Relaxed structures from a DFT study of interstitial Si at the Si core of the basal 90° Shockley partial in SiC (P63mc)

They can include metastable forms and reference structures, such as a clean host or a free molecule. Learned potentials proposed many of the starting structures, and made any amorphous part.

The defect in the dipole's cell (C448Si449), relaxed in r2SCAN:
897
Lattice="19.5527 -20.1928 -1.5565 17.7566 20.1928 1.5522 0 0 12.3107" pbc="T T T"
Si 8.977 -2.387 -0.183
C 8.893 -5.503 -0.063
C 17.576 -17.969 -0.003
Si 19.369 -17.344 0
C 19.452 -15.451 -0.004
Si 15.936 -14.798 -0.004
Si 21.241 -14.825 -0.006
C 15.968 -12.909 -0.006
C 21.282 -12.923 -0.008
Si 14.204 -12.278 -0.012
Si 19.511 -12.289 -0.008
Si 24.853 -12.313 -0.016
C 14.204 -10.405 -0.013
C 19.521 -10.397 -0.008
C 24.867 -10.402 -0.011
Si 12.429 -9.792 -0.018
Si 17.742 -9.768 -0.01
Si 23.088 -9.753 -0.01
Si 28.44 -9.78 -0.009
C 12.413 -7.918 -0.021
C 17.721 -7.875 -0.009
C 28.459 -7.862 0.002
C 23.085 -7.838 -0.009
Si 8.886 -7.352 -0.037
Si 14.172 -7.285 -0.012
Si 19.491 -7.241 -0.008
Si 24.872 -7.189 -0.011
Si 30.255 -7.243 0.003
C 14.131 -5.408 -0.008
C 19.434 -5.351 -0.005
C 24.853 -5.265 -0.01
C 30.302 -5.344 0.014
Si 10.647 -4.888 -0.019
Si 5.415 -4.811 -0.019
Si 15.874 -4.75 -0.004
Si 21.199 -4.703 -0.005
Si 32.118 -4.721 0.011
Si 26.661 -4.604 0.02
C 10.654 -3.058 -0.007
C 5.497 -2.926 -0.015
C 15.77 -2.858 0.004
C 21.055 -2.81 0.008
C 32.252 -2.82 0.033
Si 13.986 -2.256 0.006
Si 3.799 -2.238 0.017
Si 19.245 -2.195 0.006
Si 30.494 -2.169 0.042
Si 24.68 -2.083 -0.014
C 13.78 -0.369 0.031
C 19.022 -0.311 0.013
C 30.717 -0.268 0.028
C 36.008 -0.308 0.014
Si 0.5 0.32 0.025
C 26.651 -2.644 0.129
C 4.06 -0.346 0.079
Si 5.935 0.243 0.128
Si 11.987 0.226 0.074
Si 27.328 0.545 0.433
Si 9.404 0.202 1.205
C 8.076 -3.027 1.365
Si 25.119 0.532 1.376
C 8.964 2.092 1.417
C 20.234 -17.98 1.542
C 22.118 -15.467 1.535
C 16.807 -15.433 1.534
Si 23.919 -14.852 1.526
Si 18.585 -14.808 1.534
C 13.324 -12.882 1.53
C 18.623 -12.913 1.531
C 23.953 -12.941 1.525
Si 16.857 -12.281 1.53
Si 22.179 -12.294 1.529
C 11.549 -10.408 1.522
C 16.86 -10.399 1.529
C 22.193 -10.393 1.529
C 27.541 -10.42 1.527
Si 9.773 -9.803 1.516
Si 15.085 -9.777 1.526
Si 20.411 -9.76 1.53
Si 25.764 -9.756 1.527
C 9.766 -7.94 1.508
C 15.064 -7.895 1.526
C 20.396 -7.859 1.531
C 25.77 -7.831 1.53
Si 11.531 -7.325 1.524
Si 16.825 -7.258 1.53
Si 22.175 -7.219 1.53
Si 27.563 -7.199 1.533
C 6.261 -5.454 1.517
C 11.51 -5.465 1.53
C 16.772 -5.373 1.534
C 22.13 -5.321 1.531
C 27.578 -5.277 1.544
Si 8.034 -4.876 1.458
Si 13.242 -4.789 1.53
Si 18.526 -4.726 1.535
Si 23.909 -4.66 1.526
Si 29.41 -4.68 1.547
C 2.901 -2.871 1.547
C 13.165 -2.899 1.543
C 18.401 -2.833 1.544
C 23.798 -2.762 1.52
Si 6.378 -2.358 1.53
Si 11.395 -2.313 1.528
Si 16.602 -2.218 1.548
Si 21.943 -2.167 1.529
C 21.689 -0.285 1.528
Si 19.885 0.332 1.541
C 19.713 2.225 1.54
C 24.911 2.385 1.524
Si 5.181 2.795 1.55
Si 10.748 2.753 1.518
Si 16.144 2.82 1.548
Si 21.455 2.874 1.533
C 5.247 4.695 1.54
C 10.685 4.654 1.533
C 16.061 4.711 1.543
C 21.386 4.759 1.537
C 31.918 4.775 1.549
Si 7.055 5.303 1.512
Si 12.467 5.309 1.541
Si 17.83 5.357 1.541
Si 23.135 5.42 1.537
Si 28.42 5.462 1.54
C 7.076 7.224 1.53
C 12.445 7.218 1.543
C 17.795 7.252 1.542
C 23.112 7.296 1.538
C 28.423 7.324 1.539
Si 10.656 7.843 1.541
Si 16.011 7.866 1.544
Si 21.337 7.896 1.539
Si 26.647 7.92 1.533
C 10.665 9.757 1.547
C 16.01 9.76 1.546
C 21.329 9.772 1.54
C 26.644 9.78 1.53
Si 14.234 10.393 1.548
Si 19.559 10.398 1.543
Si 24.868 10.388 1.535
C 19.577 12.288 1.548
C 24.869 12.254 1.534
Si 21.352 12.901 1.543
C 21.396 14.782 1.546
C 29.495 -2.778 1.567
Si 33.166 -2.188 1.564
Si 27.696 -2.102 1.647
C 11.152 -0.424 1.594
C 1.352 -0.318 1.561
C 16.381 -0.332 1.567
C 33.373 -0.29 1.554
Si 3.157 0.302 1.575
Si 14.562 0.282 1.589
Si 35.172 0.332 1.554
Si 29.977 0.386 1.592
C 3.353 2.193 1.558
C 14.374 2.175 1.553
C 30.084 2.283 1.563
Si 31.858 2.89 1.554
Si 26.645 3.018 1.558
C 26.655 4.864 1.555
C 14.261 12.299 1.554
Si 16.049 12.924 1.553
C 16.11 14.818 1.559
Si 17.904 15.447 1.557
C 18.02 17.344 1.566
Si 16.274 17.988 1.569
C 6.747 -0.522 1.763
C 28.233 -0.248 1.841
C 8.278 -0.528 2.477
Si 8.811 -2.358 2.909
Si 8.885 -7.338 3.044
C 8.881 -5.479 3.021
Si 24.685 -2.108 3.04
C 24.405 -0.221 2.994
Si 22.555 0.368 3.04
Si 7.939 2.716 2.976
C 7.952 4.637 3.03
C 17.584 -17.965 3.078
Si 19.372 -17.34 3.08
C 19.453 -15.448 3.074
Si 15.954 -14.778 3.073
Si 21.242 -14.822 3.072
C 15.978 -12.896 3.071
C 21.282 -12.92 3.068
Si 14.21 -12.274 3.069
Si 19.512 -12.287 3.07
Si 24.855 -12.313 3.061
C 14.207 -10.403 3.066
C 19.521 -10.395 3.07
C 24.869 -10.4 3.066
Si 12.432 -9.794 3.062
Si 17.743 -9.767 3.069
Si 23.087 -9.754 3.068
Si 28.438 -9.772 3.066
C 12.419 -7.927 3.059
C 17.723 -7.874 3.069
C 23.081 -7.842 3.07
C 28.454 -7.844 3.073
Si 14.174 -7.286 3.064
Si 19.493 -7.239 3.07
Si 24.865 -7.197 3.069
Si 30.249 -7.224 3.083
C 14.133 -5.409 3.066
C 19.44 -5.349 3.072
C 24.84 -5.284 3.069
C 30.286 -5.304 3.098
Si 5.415 -4.816 3.067
Si 10.62 -4.832 3.05
Si 15.873 -4.749 3.072
Si 21.207 -4.701 3.071
Si 32.109 -4.708 3.088
Si 26.636 -4.637 3.068
C 5.503 -2.939 3.077
C 10.576 -2.938 3.058
C 15.762 -2.857 3.08
C 21.088 -2.807 3.072
C 32.21 -2.805 3.103
C 26.579 -2.709 3.065
Si 13.974 -2.25 3.087
Si 3.793 -2.248 3.087
Si 19.264 -2.198 3.076
Si 30.435 -2.121 3.109
C 13.69 -0.369 3.143
C 3.975 -0.349 3.119
C 19.053 -0.313 3.08
C 36.025 -0.305 3.095
C 30.804 -0.235 3.122
Si 0.518 0.321 3.107
Si 17.244 0.311 3.09
Si 32.577 0.364 3.106
C 6.067 2.129 3.073
C 11.656 2.116 3.089
C 17.063 2.204 3.083
C 22.345 2.255 3.07
C 32.716 2.256 3.091
C 27.526 2.395 3.114
Si 2.489 2.831 3.1
Si 13.446 2.779 3.091
Si 18.816 2.845 3.077
Si 24.06 2.938 3.072
Si 34.492 2.87 3.089
Si 29.289 3.006 3.087
C 13.373 4.676 3.082
C 18.733 4.732 3.077
C 24.021 4.811 3.079
C 29.297 4.854 3.081
Si 9.756 5.273 3.068
Si 15.152 5.332 3.082
Si 20.491 5.38 3.074
Si 31.071 5.439 3.085
Si 25.766 5.471 3.077
C 9.757 7.2 3.078
C 15.122 7.234 3.083
C 20.458 7.268 3.076
C 25.762 7.33 3.075
Si 7.977 7.855 3.073
Si 13.334 7.851 3.084
Si 18.68 7.88 3.079
Si 23.986 7.918 3.074
Si 29.309 7.924 3.077
C 13.339 9.755 3.088
C 18.674 9.766 3.082
C 23.982 9.781 3.074
Si 11.561 10.4 3.09
Si 16.902 10.396 3.085
Si 22.211 10.398 3.078
C 11.587 12.316 3.1
C 16.927 12.293 3.09
C 22.22 12.276 3.081
Si 13.382 12.934 3.097
Si 18.706 12.917 3.088
Si 23.993 12.872 3.073
C 13.439 14.832 3.107
C 18.765 14.806 3.093
Si 20.548 15.428 3.089
Si 15.245 15.457 3.103
C 15.367 17.357 3.115
Si 18.926 17.978 3.104
Si 5.767 0.24 3.152
Si 11.815 0.216 3.19
Si 27.805 0.593 3.381
Si 8.339 0.212 4.298
C 8.061 -3.007 4.499
C 8.793 2.078 4.507
C 20.229 -17.979 4.621
Si 22.037 -17.36 4.62
C 22.117 -15.465 4.61
C 16.807 -15.433 4.614
Si 23.917 -14.851 4.602
Si 18.585 -14.809 4.614
C 13.324 -12.882 4.608
C 18.623 -12.913 4.61
C 23.952 -12.94 4.6
Si 16.857 -12.281 4.611
Si 22.178 -12.295 4.607
C 11.549 -10.408 4.601
C 16.86 -10.398 4.609
C 22.192 -10.394 4.607
C 27.54 -10.421 4.6
Si 9.773 -9.804 4.594
Si 15.084 -9.776 4.607
Si 20.411 -9.76 4.609
Si 25.763 -9.757 4.606
C 9.767 -7.943 4.582
C 15.063 -7.893 4.605
C 20.397 -7.858 4.609
C 25.768 -7.831 4.609
Si 11.53 -7.323 4.589
Si 16.825 -7.258 4.608
Si 22.176 -7.218 4.61
Si 27.558 -7.195 4.611
C 6.262 -5.46 4.599
C 11.509 -5.46 4.583
C 16.772 -5.373 4.61
C 22.133 -5.317 4.611
C 27.554 -5.262 4.617
Si 8.025 -4.867 4.558
Si 13.249 -4.8 4.605
Si 18.526 -4.726 4.61
Si 23.915 -4.658 4.612
Si 29.359 -4.623 4.62
C 2.904 -2.865 4.629
C 13.179 -2.921 4.615
C 18.401 -2.835 4.608
C 23.821 -2.746 4.608
C 29.365 -2.631 4.629
Si 11.414 -2.366 4.628
Si 6.381 -2.299 4.613
Si 16.604 -2.219 4.615
Si 21.955 -2.167 4.607
Si 33.171 -2.182 4.625
Si 27.381 -2.098 4.619
C 16.395 -0.333 4.622
C 21.728 -0.283 4.597
C 33.404 -0.287 4.636
Si 14.587 0.284 4.64
Si 19.9 0.333 4.61
Si 35.187 0.336 4.635
Si 25.094 0.418 4.6
Si 30.015 0.565 4.619
C 3.366 2.188 4.643
C 14.39 2.177 4.623
C 19.712 2.224 4.614
C 24.947 2.312 4.61
C 30.157 2.413 4.628
Si 10.679 2.68 4.601
Si 5.201 2.781 4.634
Si 16.152 2.823 4.62
Si 21.452 2.872 4.607
Si 31.911 2.947 4.629
Si 26.644 3.03 4.611
C 10.652 4.614 4.613
C 5.253 4.685 4.62
C 16.066 4.712 4.618
C 21.383 4.758 4.61
C 31.944 4.815 4.625
C 26.649 4.872 4.614
Si 7.061 5.29 4.592
Si 12.449 5.29 4.618
Si 17.832 5.358 4.616
Si 23.127 5.43 4.606
Si 28.419 5.468 4.62
C 7.078 7.215 4.607
C 12.435 7.208 4.62
C 17.797 7.252 4.618
C 23.108 7.303 4.61
C 28.422 7.329 4.618
Si 10.652 7.844 4.618
Si 16.013 7.867 4.62
Si 21.333 7.899 4.614
Si 26.646 7.93 4.612
C 10.661 9.758 4.624
C 16.012 9.76 4.624
C 21.327 9.774 4.617
C 26.644 9.785 4.608
Si 14.236 10.394 4.626
Si 19.558 10.399 4.621
Si 24.868 10.394 4.612
C 14.266 12.298 4.632
C 19.576 12.288 4.626
C 24.869 12.261 4.611
Si 16.052 12.923 4.631
Si 21.35 12.901 4.622
C 16.116 14.816 4.637
C 21.396 14.781 4.626
Si 17.908 15.448 4.635
C 18.03 17.345 4.644
Si 16.286 17.99 4.647
C 6.595 -0.403 4.694
C 1.365 -0.317 4.658
C 26.821 -0.257 4.654
Si 3.184 0.298 4.678
C 11.021 -0.537 4.838
C 9.482 -0.557 5.517
Si 8.976 -2.388 5.974
Si 27.723 0.615 5.957
C 15.969 -12.907 6.148
C 21.281 -12.923 6.147
Si 14.204 -12.278 6.149
Si 19.511 -12.289 6.149
Si 24.852 -12.314 6.139
C 14.204 -10.405 6.145
C 19.521 -10.397 6.147
C 24.866 -10.403 6.143
Si 12.429 -9.792 6.141
Si 17.742 -9.768 6.148
Si 23.086 -9.756 6.147
Si 28.441 -9.781 6.137
C 12.413 -7.918 6.136
C 17.721 -7.875 6.147
C 28.459 -7.863 6.136
C 23.08 -7.843 6.149
Si 8.885 -7.352 6.12
Si 14.172 -7.285 6.144
Si 19.49 -7.241 6.148
Si 30.249 -7.226 6.14
C 8.893 -5.504 6.094
C 14.131 -5.408 6.148
C 19.435 -5.351 6.149
C 30.286 -5.306 6.139
Si 10.647 -4.888 6.137
Si 5.415 -4.811 6.137
Si 15.874 -4.75 6.15
Si 21.199 -4.703 6.147
C 10.654 -3.058 6.149
C 5.498 -2.926 6.141
C 21.059 -2.808 6.131
C 32.223 -2.804 6.144
Si 19.248 -2.196 6.143
Si 30.463 -2.121 6.139
C 19.035 -0.311 6.144
C 11.684 2.117 6.144
C 22.331 2.261 6.146
C 27.515 2.415 6.124
Si 7.951 2.72 6.095
Si 24.039 2.961 6.132
C 7.955 4.64 6.129
C 24.013 4.828 6.134
Si 9.757 5.276 6.147
Si 20.489 5.383 6.149
Si 25.762 5.478 6.146
C 25.761 7.335 6.149
Si 7.977 7.854 6.148
Si 23.985 7.919 6.149
C 17.572 -17.969 6.162
Si 19.367 -17.345 6.161
C 19.45 -15.452 6.154
Si 15.937 -14.797 6.151
Si 21.241 -14.825 6.151
Si 24.865 -7.198 6.152
C 24.838 -5.279 6.157
Si 32.109 -4.707 6.151
Si 26.641 -4.639 6.175
C 15.77 -2.859 6.156
C 26.587 -2.711 6.173
Si 13.986 -2.256 6.16
Si 3.799 -2.238 6.174
Si 24.665 -2.105 6.186
C 13.779 -0.369 6.183
C 4.059 -0.345 6.236
C 36.011 -0.305 6.182
C 24.336 -0.221 6.172
C 30.774 -0.227 6.15
Si 11.987 0.226 6.228
Si 0.502 0.322 6.187
Si 17.227 0.311 6.161
Si 22.516 0.37 6.158
Si 32.562 0.367 6.159
C 6.098 2.139 6.189
C 17.056 2.204 6.159
C 32.716 2.258 6.168
Si 13.459 2.791 6.154
Si 18.81 2.846 6.152
Si 34.492 2.87 6.171
Si 29.29 3.007 6.164
C 13.378 4.683 6.157
C 18.731 4.733 6.153
C 29.295 4.854 6.163
Si 15.155 5.335 6.156
Si 31.07 5.439 6.163
C 9.758 7.201 6.155
C 15.123 7.236 6.158
C 20.458 7.27 6.152
Si 13.335 7.851 6.158
Si 18.679 7.881 6.157
Si 29.309 7.924 6.158
C 13.339 9.755 6.162
C 18.674 9.767 6.16
C 23.981 9.782 6.151
Si 11.562 10.4 6.162
Si 16.902 10.396 6.163
Si 22.21 10.398 6.156
C 11.589 12.316 6.168
C 16.928 12.293 6.169
C 22.22 12.275 6.159
Si 13.383 12.935 6.17
Si 18.707 12.918 6.167
Si 23.994 12.869 6.153
C 13.441 14.835 6.175
C 18.766 14.808 6.172
Si 20.549 15.431 6.169
Si 15.247 15.458 6.175
C 15.369 17.356 6.18
Si 18.929 17.979 6.187
Si 5.935 0.243 6.284
Si 9.405 0.202 7.36
C 8.076 -3.028 7.521
Si 27.827 -2.021 7.502
C 28.247 -0.183 7.481
Si 8.034 -4.877 7.614
C 8.965 2.092 7.572
C 20.23 -17.983 7.701
C 22.117 -15.468 7.691
C 16.794 -15.443 7.691
Si 23.918 -14.853 7.682
Si 18.576 -14.814 7.691
C 13.319 -12.897 7.685
C 18.619 -12.917 7.687
C 23.952 -12.942 7.68
Si 16.852 -12.288 7.688
Si 22.177 -12.298 7.684
C 11.549 -10.414 7.68
C 16.859 -10.404 7.686
C 22.19 -10.399 7.684
C 27.543 -10.421 7.679
Si 9.773 -9.807 7.675
Si 15.084 -9.78 7.684
Si 20.409 -9.763 7.686
Si 25.763 -9.763 7.682
C 9.767 -7.943 7.665
C 15.064 -7.896 7.682
C 20.391 -7.863 7.687
C 25.768 -7.844 7.685
Si 11.531 -7.326 7.681
Si 16.825 -7.258 7.686
Si 22.168 -7.226 7.688
Si 27.569 -7.226 7.676
C 6.262 -5.455 7.674
C 11.511 -5.466 7.685
C 16.772 -5.373 7.688
C 22.116 -5.329 7.688
C 27.592 -5.332 7.668
Si 13.243 -4.789 7.686
Si 18.525 -4.725 7.688
Si 23.891 -4.668 7.697
Si 29.407 -4.683 7.691
C 2.899 -2.871 7.704
C 13.167 -2.899 7.698
C 18.404 -2.831 7.689
C 23.71 -2.767 7.666
C 29.547 -2.777 7.671
Si 6.378 -2.358 7.686
Si 11.396 -2.313 7.683
Si 16.603 -2.217 7.697
Si 21.891 -2.164 7.671
Si 33.145 -2.185 7.703
C 11.153 -0.424 7.749
C 1.351 -0.318 7.722
C 16.382 -0.331 7.712
C 21.644 -0.278 7.674
C 33.342 -0.287 7.724
Si 3.156 0.302 7.733
Si 14.563 0.283 7.739
Si 19.86 0.336 7.682
Si 35.157 0.333 7.72
Si 29.975 0.417 7.7
Si 25.009 0.574 7.74
C 3.353 2.193 7.715
C 14.374 2.175 7.706
C 19.7 2.229 7.689
C 30.095 2.296 7.691
C 24.872 2.433 7.676
Si 5.181 2.795 7.706
Si 10.749 2.753 7.673
Si 16.144 2.821 7.7
Si 21.438 2.888 7.684
Si 31.863 2.897 7.704
Si 26.625 3.042 7.666
C 5.246 4.695 7.696
C 10.685 4.654 7.689
C 16.062 4.711 7.696
C 21.38 4.768 7.686
C 31.92 4.779 7.701
C 26.647 4.881 7.674
Si 7.054 5.303 7.667
Si 12.467 5.309 7.696
Si 17.831 5.357 7.694
Si 23.131 5.426 7.685
Si 28.418 5.462 7.702
C 7.076 7.223 7.685
C 12.445 7.217 7.698
C 17.796 7.252 7.696
C 23.111 7.3 7.688
C 28.424 7.325 7.696
Si 10.656 7.842 7.695
Si 16.012 7.866 7.698
Si 21.336 7.897 7.692
Si 26.647 7.921 7.694
C 10.664 9.755 7.699
C 16.011 9.76 7.702
C 21.328 9.772 7.695
C 26.644 9.78 7.688
Si 14.234 10.393 7.703
Si 19.559 10.399 7.699
Si 24.867 10.388 7.691
C 14.263 12.299 7.708
C 19.577 12.288 7.704
C 24.868 12.254 7.69
Si 16.05 12.924 7.708
Si 21.352 12.901 7.7
C 16.112 14.818 7.714
C 21.397 14.782 7.703
Si 17.905 15.448 7.712
C 18.021 17.345 7.721
Si 16.275 17.99 7.723
C 6.747 -0.523 7.919
C 8.279 -0.528 8.632
Si 27.095 0.583 8.732
Si 8.811 -2.358 9.064
C 27.488 2.381 9.148
Si 7.94 2.716 9.131
C 17.565 -17.972 9.234
Si 19.361 -17.345 9.235
C 19.446 -15.453 9.23
Si 15.928 -14.804 9.229
Si 21.237 -14.825 9.228
C 15.966 -12.914 9.226
C 21.28 -12.923 9.224
Si 14.202 -12.285 9.224
Si 19.508 -12.291 9.226
Si 24.855 -12.316 9.217
C 14.205 -10.411 9.222
C 19.52 -10.399 9.225
C 24.868 -10.405 9.222
Si 12.432 -9.798 9.218
Si 17.742 -9.77 9.225
Si 23.082 -9.763 9.224
Si 28.439 -9.777 9.222
C 12.42 -7.929 9.214
C 17.72 -7.877 9.225
C 23.071 -7.859 9.225
C 28.456 -7.855 9.229
Si 8.885 -7.34 9.199
Si 14.174 -7.286 9.219
Si 19.489 -7.242 9.226
Si 24.852 -7.218 9.225
Si 30.251 -7.237 9.229
C 8.882 -5.48 9.176
C 14.134 -5.409 9.221
C 19.432 -5.351 9.228
C 24.817 -5.324 9.225
C 30.294 -5.331 9.234
Si 5.415 -4.817 9.223
Si 10.621 -4.833 9.206
Si 26.654 -4.758 9.214
Si 15.874 -4.747 9.227
Si 21.197 -4.704 9.228
Si 32.108 -4.713 9.237
C 5.503 -2.94 9.232
C 10.577 -2.938 9.213
C 15.767 -2.854 9.235
C 21.063 -2.807 9.229
C 32.217 -2.809 9.245
Si 3.793 -2.248 9.243
Si 13.977 -2.249 9.242
Si 19.248 -2.193 9.232
Si 24.418 -1.995 9.217
C 19.027 -0.307 9.229
C 24.143 -0.153 9.218
Si 17.232 0.313 9.242
Si 22.411 0.408 9.229
C 6.067 2.129 9.228
C 11.658 2.116 9.244
C 17.056 2.206 9.237
C 22.296 2.289 9.228
Si 13.447 2.779 9.246
Si 18.808 2.849 9.232
Si 29.236 2.937 9.221
Si 24.021 2.971 9.235
C 7.952 4.637 9.185
C 13.374 4.676 9.237
C 18.732 4.735 9.232
C 24.008 4.833 9.232
C 29.285 4.811 9.233
Si 9.757 5.272 9.223
Si 15.153 5.332 9.237
Si 20.49 5.384 9.23
Si 25.773 5.443 9.238
Si 31.052 5.415 9.241
C 9.758 7.199 9.233
C 15.122 7.234 9.238
C 20.459 7.271 9.232
C 25.766 7.312 9.233
Si 7.978 7.854 9.227
Si 13.334 7.851 9.239
Si 18.68 7.881 9.235
Si 23.99 7.909 9.231
Si 29.307 7.915 9.237
C 13.338 9.756 9.241
C 18.673 9.767 9.238
C 23.984 9.774 9.23
Si 11.56 10.402 9.238
Si 16.901 10.396 9.241
Si 22.212 10.394 9.234
C 11.583 12.321 9.24
C 16.926 12.294 9.246
C 22.221 12.273 9.237
Si 13.378 12.937 9.245
Si 18.706 12.917 9.244
Si 23.994 12.87 9.229
C 13.433 14.839 9.249
C 18.764 14.807 9.249
Si 20.548 15.428 9.245
Si 26.612 -2.472 9.286
Si 30.44 -2.159 9.264
C 3.976 -0.35 9.275
C 13.694 -0.368 9.297
C 30.655 -0.256 9.289
C 36.01 -0.307 9.256
Si 5.768 0.239 9.308
Si 11.817 0.217 9.345
Si 0.509 0.319 9.265
Si 32.489 0.35 9.271
C 32.678 2.239 9.251
Si 2.486 2.829 9.257
Si 34.466 2.859 9.25
Si 15.24 15.46 9.251
C 15.353 17.361 9.258
Si 18.924 17.978 9.261
C 26.752 -0.048 10.372
Si 8.341 0.212 10.453
Si 9.774 -9.808 10.747
C 9.768 -7.945 10.737
Si 11.53 -7.324 10.743
C 11.509 -5.46 10.738
Si 8.025 -4.868 10.712
C 8.062 -3.008 10.654
Si 25.057 0.464 10.717
C 8.794 2.078 10.662
Si 7.062 5.29 10.747
C 20.228 -17.981 10.772
Si 22.036 -17.361 10.773
C 22.116 -15.466 10.765
C 16.795 -15.443 10.768
Si 23.917 -14.852 10.757
Si 18.577 -14.814 10.768
C 13.319 -12.898 10.764
C 18.619 -12.917 10.766
C 23.952 -12.941 10.756
Si 16.852 -12.289 10.764
Si 22.177 -12.297 10.763
C 11.549 -10.415 10.755
C 16.858 -10.404 10.763
C 22.191 -10.397 10.765
C 27.542 -10.422 10.758
Si 15.084 -9.779 10.76
Si 20.41 -9.762 10.764
Si 25.764 -9.761 10.761
C 15.063 -7.895 10.76
C 20.393 -7.861 10.765
C 25.77 -7.839 10.765
Si 16.824 -7.258 10.763
Si 22.171 -7.222 10.763
Si 27.566 -7.21 10.779
C 6.262 -5.461 10.754
C 16.771 -5.373 10.766
C 22.124 -5.324 10.766
C 27.585 -5.297 10.796
Si 13.249 -4.8 10.76
Si 18.524 -4.725 10.768
Si 23.902 -4.659 10.759
Si 29.415 -4.69 10.788
C 2.901 -2.866 10.783
C 13.181 -2.92 10.77
C 18.402 -2.831 10.772
C 23.734 -2.755 10.792
C 29.572 -2.802 10.843
Si 11.416 -2.366 10.783
Si 6.382 -2.299 10.768
Si 16.604 -2.216 10.775
Si 21.897 -2.161 10.786
Si 33.155 -2.193 10.788
C 6.596 -0.403 10.849
C 1.365 -0.319 10.811
C 16.394 -0.331 10.782
C 21.621 -0.279 10.769
C 33.352 -0.296 10.791
Si 3.183 0.297 10.832
Si 14.587 0.285 10.798
Si 19.846 0.336 10.778
Si 35.154 0.33 10.789
Si 29.799 0.415 10.847
C 3.367 2.187 10.798
C 14.389 2.177 10.78
C 19.694 2.23 10.775
C 24.885 2.348 10.757
C 30.044 2.292 10.785
Si 10.68 2.68 10.757
Si 5.201 2.78 10.789
Si 16.151 2.824 10.777
Si 21.432 2.888 10.772
Si 26.645 2.902 10.758
Si 31.827 2.884 10.786
C 10.652 4.613 10.768
C 5.254 4.684 10.776
C 16.066 4.713 10.775
C 21.378 4.77 10.773
C 26.658 4.798 10.769
C 31.909 4.769 10.781
Si 12.45 5.289 10.773
Si 17.833 5.358 10.773
Si 23.128 5.431 10.77
Si 28.414 5.427 10.775
C 7.079 7.215 10.763
C 12.437 7.207 10.775
C 17.798 7.253 10.774
C 23.109 7.302 10.77
C 28.422 7.303 10.773
Si 10.654 7.843 10.772
Si 16.013 7.867 10.776
Si 21.334 7.898 10.772
Si 26.65 7.912 10.769
C 10.664 9.758 10.777
C 16.011 9.761 10.779
C 21.327 9.773 10.773
C 26.645 9.773 10.765
Si 14.234 10.395 10.78
Si 19.558 10.399 10.777
Si 24.87 10.386 10.768
C 14.261 12.301 10.784
C 19.576 12.288 10.781
C 24.87 12.256 10.766
Si 16.049 12.925 10.785
Si 21.351 12.899 10.778
C 16.11 14.82 10.789
C 21.395 14.78 10.781
Si 17.904 15.448 10.789
C 18.02 17.347 10.798
Si 16.272 17.989 10.8
C 11.023 -0.537 10.993
Si 27.83 -2.045 11.063
C 28.022 -0.214 11.205
C 9.482 -0.557 11.672
C 24.254 -0.231 12.25
Si 7.951 2.72 12.25
Si 17.221 0.311 12.33
Si 32.515 0.348 12.328
Si 22.482 0.368 12.283
C 6.098 2.139 12.344
C 11.684 2.117 12.3
C 17.054 2.204 12.321
C 32.682 2.239 12.322
C 22.327 2.262 12.301
Si 13.459 2.791 12.311
Si 18.808 2.847 12.316
Si 29.238 2.944 12.334
Si 34.468 2.86 12.323
Si 24.042 2.96 12.289
C 7.956 4.64 12.284
C 13.378 4.683 12.313
C 18.731 4.734 12.314
C 24.015 4.823 12.305
C 29.285 4.815 12.323
Si 9.757 5.276 12.303
Si 15.156 5.335 12.312
Si 20.489 5.384 12.312
Si 25.778 5.436 12.302
Si 31.053 5.416 12.319
C 9.759 7.202 12.31
C 15.124 7.235 12.314
C 20.458 7.271 12.312
C 25.768 7.307 12.305
Si 7.978 7.854 12.305
Si 13.335 7.851 12.313
Si 18.679 7.881 12.314
Si 23.992 7.907 12.308
Si 29.307 7.914 12.309
C 13.339 9.754 12.317
C 18.673 9.767 12.316
C 23.985 9.774 12.308
Si 11.562 10.398 12.318
Si 16.901 10.396 12.318
Si 22.213 10.393 12.312
C 11.587 12.311 12.324
C 16.925 12.295 12.323
C 22.221 12.272 12.314
Si 13.38 12.934 12.325
Si 18.705 12.918 12.321
Si 23.995 12.867 12.307
C 13.437 14.834 12.331
C 18.763 14.808 12.326
Si 20.548 15.43 12.323
Si 15.242 15.458 12.331
C 15.36 17.356 12.338
Si 18.925 17.978 12.34
C 27.487 2.372 12.366
